Relaxed structures: NaZnF3

One point defect at a time was put into NaZnF3: F vacancy (site 1 of 2); H interstitial. The perfect cell has 30 atoms. Its lattice was held, and the atoms relaxed.

NaZnF3 (Cmcm), relaxed in AM05 (SIESTA):
{"group": "Cmcm", "cell": {"a": 3.066, "b": 10.206, "c": 7.477}, "sites": [["F", "4c", 0, 0.0773, 0.75], ["F", "8f", 0, 0.3708, 0.5583], ["Na", "4c", 0, 0.2566, 0.25], ["Zn", "4a", 0, 0, 0]]}

A neutral F vacancy (site 1 of 2) in NaZnF3 (Cmcm), 30-atom cell, spin-polarized, relaxed in r2SCAN (VASP):
{"group": "Amm2", "cell": {"a": 7.413, "b": 9.112, "c": 10.001}, "sites": [["F", "2a", 0, 0, 0.2672], ["F", "4c", 0.1892, 0, 0.9646], ["F", "4c", 0.3123, 0, 0.7018], ["F", "4d", 0, 0.1642, 0.7539], ["F", "4e", 0.5, 0.1676, 0.9095], ["F", "8f", 0.1974, 0.166, 0.4648], ["F", "8f", 0.3086, 0.1684, 0.1993], ["Na", "2a", 0, 0, 0.5793], ["Na", "2b", 0.5, 0, 0.0765], ["Na", "4d", 0, 0.1622, 0.0934], ["Na", "4e", 0.5, 0.171, 0.5827], ["Zn", "4c", 0.2686, 0, 0.3338], ["Zn", "8f", 0.2483, 0.1664, 0.8329]]}

A neutral F vacancy (site 1 of 2) in NaZnF3 (Cmcm), 30-atom cell, spin-polarized, relaxed in PBEsol (VASP):
{"group": "Amm2", "cell": {"a": 7.438, "b": 9.148, "c": 10.105}, "sites": [["F", "2a", 0, 0, 0.2622], ["F", "4c", 0.1908, 0, 0.9636], ["F", "4c", 0.311, 0, 0.703], ["F", "4d", 0, 0.1653, 0.7561], ["F", "4e", 0.5, 0.1683, 0.91], ["F", "8f", 0.1979, 0.1652, 0.464], ["F", "8f", 0.3085, 0.1688, 0.2008], ["Na", "2a", 0, 0, 0.5838], ["Na", "2b", 0.5, 0, 0.0762], ["Na", "4d", 0, 0.165, 0.0912], ["Na", "4e", 0.5, 0.1695, 0.582], ["Zn", "4c", 0.261, 0, 0.3319], ["Zn", "8f", 0.2494, 0.1665, 0.8333]]}

A neutral F vacancy (site 1 of 2) in NaZnF3 (Cmcm), 30-atom cell, spin-polarized, relaxed in AM05 (SIESTA):
{"group": "Amm2", "cell": {"a": 7.477, "b": 9.197, "c": 10.206}, "sites": [["F", "2a", 0, 0, 0.2619], ["F", "4c", 0.1917, 0, 0.9627], ["F", "4c", 0.3102, 0, 0.7036], ["F", "4d", 0, 0.1653, 0.756], ["F", "4e", 0.5, 0.1686, 0.9099], ["F", "8f", 0.1993, 0.1652, 0.4637], ["F", "8f", 0.3071, 0.1691, 0.2011], ["Na", "2a", 0, 0, 0.5859], ["Na", "2b", 0.5, 0, 0.0745], ["Na", "4d", 0, 0.1648, 0.0932], ["Na", "4e", 0.5, 0.1697, 0.5804], ["Zn", "4c", 0.2598, 0, 0.3316], ["Zn", "8f", 0.2492, 0.1665, 0.8333]]}

A neutral H interstitial in NaZnF3 (Cmcm), 30-atom cell, spin-polarized, relaxed in r2SCAN (VASP):
31
Lattice="4.556 -5.0005 0 -4.556 -5.0005 0 0 0 -7.4128" pbc="T T T"
Zn -1.52 -4.969 -7.399
F -3.046 -3.686 -7.021
F -0.009 -3.661 -6.978
F 3.028 -3.678 -6.957
Na 0.07 -7.446 -5.878
F -1.491 -5.799 -5.56
F 1.511 -5.792 -5.585
Na -1.516 -2.444 -5.556
Na 1.48 -2.414 -5.619
F -0.029 -0.751 -5.563
F -1.312 -8.373 -4.219
F -3.087 -3.664 -4.192
F -0.031 -3.669 -4.172
H -0.78 -7.504 -3.722
Zn 1.495 -5.016 -3.723
Zn -1.568 -4.936 -3.738
Zn 0.021 -0.065 -3.684
F 3.04 -6.336 -3.264
F -0.233 -6.617 -3.217
F -3.017 -6.337 -3.238
F -0.051 -9.197 -1.869
F -1.523 -4.242 -1.864
F 1.51 -4.213 -1.865
Na -0.014 -2.563 -1.862
Na 1.529 -7.57 -1.828
Na -1.607 -7.552 -1.55
F -0.018 -6.316 -0.479
F 3.023 -6.337 -0.463
F -3.058 -6.315 -0.406
Zn 1.508 -4.999 -0.018
Zn 4.526 -5.03 -0.027

A neutral H interstitial in NaZnF3 (Cmcm), 30-atom cell, spin-polarized, relaxed in PBEsol (VASP):
31
Lattice="4.5739 -5.0523 0 -4.5739 -5.0523 0 0 0 -7.4382" pbc="T T T"
Zn -1.527 -5.019 -7.433
F -3.059 -3.732 -7.052
F -0.008 -3.71 -7.008
F 3.036 -3.732 -6.981
Na 0.063 -7.516 -5.912
F -1.499 -5.852 -5.585
F 1.511 -5.836 -5.58
Na -1.527 -2.466 -5.582
Na 1.487 -2.448 -5.627
F -0.028 -0.759 -5.579
F -1.314 -8.462 -4.218
F -3.093 -3.703 -4.201
F -0.017 -3.741 -4.173
Zn -1.585 -4.997 -3.758
H -0.771 -7.573 -3.731
Zn 1.507 -5.059 -3.726
Zn 0.029 -0.052 -3.703
F -3.033 -6.398 -3.261
F 3.04 -6.367 -3.284
F -0.228 -6.679 -3.239
F -0.052 -9.303 -1.875
F -1.524 -4.293 -1.881
F 1.512 -4.269 -1.879
Na -0.024 -2.586 -1.879
Na 1.537 -7.658 -1.826
Na -1.614 -7.64 -1.552
F -0.014 -6.371 -0.479
F 3.029 -6.394 -0.451
F -3.067 -6.373 -0.409
Zn 1.511 -5.051 -0.01
Zn -0.025 -0.034 -0.027

A neutral H interstitial in NaZnF3 (Cmcm), 30-atom cell, spin-polarized, relaxed in AM05 (SIESTA):
31
Lattice="4.5983 -5.1029 0 -4.5983 -5.1029 0 0 0 -7.4771" pbc="T T T"
Zn -1.533 -5.064 -7.467
F -3.078 -3.774 -7.09
F -0.008 -3.75 -7.049
F 3.051 -3.776 -7.019
Na 0.063 -7.583 -5.934
Na 1.493 -2.444 -5.66
F -1.501 -5.915 -5.614
F 1.513 -5.898 -5.612
Na -1.535 -2.465 -5.601
F -0.029 -0.76 -5.61
F -1.327 -8.559 -4.246
F -0.023 -3.782 -4.188
F -3.101 -3.746 -4.202
Zn -1.586 -5.055 -3.774
Zn 1.527 -5.093 -3.753
H -0.788 -7.658 -3.747
Zn 0.033 -0.047 -3.723
F -0.249 -6.768 -3.255
F -3.054 -6.459 -3.295
F 3.064 -6.418 -3.311
F -0.056 -9.392 -1.884
Na 1.546 -7.755 -1.85
F -1.531 -4.339 -1.888
F 1.526 -4.305 -1.885
Na -0.023 -2.636 -1.894
Na -1.622 -7.725 -1.555
F -0.012 -6.428 -0.478
F 3.048 -6.454 -0.449
F -3.08 -6.428 -0.407
Zn 1.519 -5.103 -0.011
Zn -0.027 -0.035 -0.031
